Relaxed structures from a DFT study of perovskite SrTiO3 with 1 Ba for Sr in 4 formula units; (110) film at +2% biaxial strain

They can include metastable forms, forms that only their symmetry keeps from distorting, and reference structures, such as a clean host or a free molecule. Many lattices were held, and may come from another functional. Learned potentials proposed many of the starting structures, and made any amorphous part.

A crystal, started in the perovskite structure (BaSr3Ti4O12), relaxed in PBEsol while clamped as a (110) film:
{"group": "Pm", "cell": {"a": 5.652, "b": 5.481, "c": 7.992, "beta": 90.0}, "sites": [["Ba", "1b", 0.9954, 0.5, 0.503], ["O", "1a", 0.001, 0, 0.4902], ["O", "1a", 0.0138, 0, 0.9929], ["O", "1b", 0.5009, 0.5, 0.9929], ["O", "1b", 0.5075, 0.5, 0.4905], ["O", "2c", 0.2593, 0.2486, 0.2421], ["O", "2c", 0.2609, 0.2474, 0.7442], ["O", "2c", 0.7568, 0.2486, 0.7505], ["O", "2c", 0.7573, 0.2495, 0.2361], ["Sr", "1a", 0.488, 0, 0.509], ["Sr", "1a", 0.4881, 0, 0.0072], ["Sr", "1b", 0.9889, 0.5, 0.0068], ["Ti", "1a", 0.9862, 0, 0.2559], ["Ti", "1a", 0.9876, 0, 0.7621], ["Ti", "1b", 0.4873, 0.5, 0.2566], ["Ti", "1b", 0.4881, 0.5, 0.7618]]}

A crystal, started in the perovskite structure (BaSr3Ti4O12), relaxed in r2SCAN+rVV10 while clamped as a (110) film:
{"group": "Pm", "cell": {"a": 5.661, "b": 5.495, "c": 8.005, "beta": 90.0}, "sites": [["Ba", "1b", 0.9959, 0.5, 0.5025], ["O", "1a", 0.0023, 0, 0.4901], ["O", "1a", 0.0105, 0, 0.9929], ["O", "1b", 0.5026, 0.5, 0.9929], ["O", "1b", 0.5053, 0.5, 0.4904], ["O", "2c", 0.2591, 0.249, 0.2413], ["O", "2c", 0.2604, 0.2479, 0.7463], ["O", "2c", 0.756, 0.2479, 0.7504], ["O", "2c", 0.7566, 0.2487, 0.2374], ["Sr", "1a", 0.4898, 0, 0.5075], ["Sr", "1a", 0.4902, 0, 0.0058], ["Sr", "1b", 0.9908, 0.5, 0.0059], ["Ti", "1a", 0.9864, 0, 0.2556], ["Ti", "1a", 0.9877, 0, 0.7622], ["Ti", "1b", 0.4874, 0.5, 0.2561], ["Ti", "1b", 0.4883, 0.5, 0.762]]}

A crystal, started in the perovskite structure (BaSr3Ti4O12), relaxed in LDA while clamped as a (110) film:
{"group": "Pm", "cell": {"a": 5.596, "b": 5.422, "c": 7.914, "beta": 90.0}, "sites": [["Ba", "1b", 0.9975, 0.5, 0.5026], ["O", "1a", 0.0139, 0, 0.9938], ["O", "1a", 0.9957, 0, 0.4915], ["O", "1b", 0.4951, 0.5, 0.9939], ["O", "1b", 0.5079, 0.5, 0.4918], ["O", "2c", 0.2564, 0.248, 0.2434], ["O", "2c", 0.2579, 0.2469, 0.7434], ["O", "2c", 0.7536, 0.2489, 0.7519], ["O", "2c", 0.7543, 0.2499, 0.2349], ["Sr", "1a", 0.4921, 0, 0.0066], ["Sr", "1a", 0.4927, 0, 0.5086], ["Sr", "1b", 0.9936, 0.5, 0.0063], ["Ti", "1a", 0.9912, 0, 0.255], ["Ti", "1a", 0.9928, 0, 0.761], ["Ti", "1b", 0.4923, 0.5, 0.2555], ["Ti", "1b", 0.4926, 0.5, 0.7608]]}
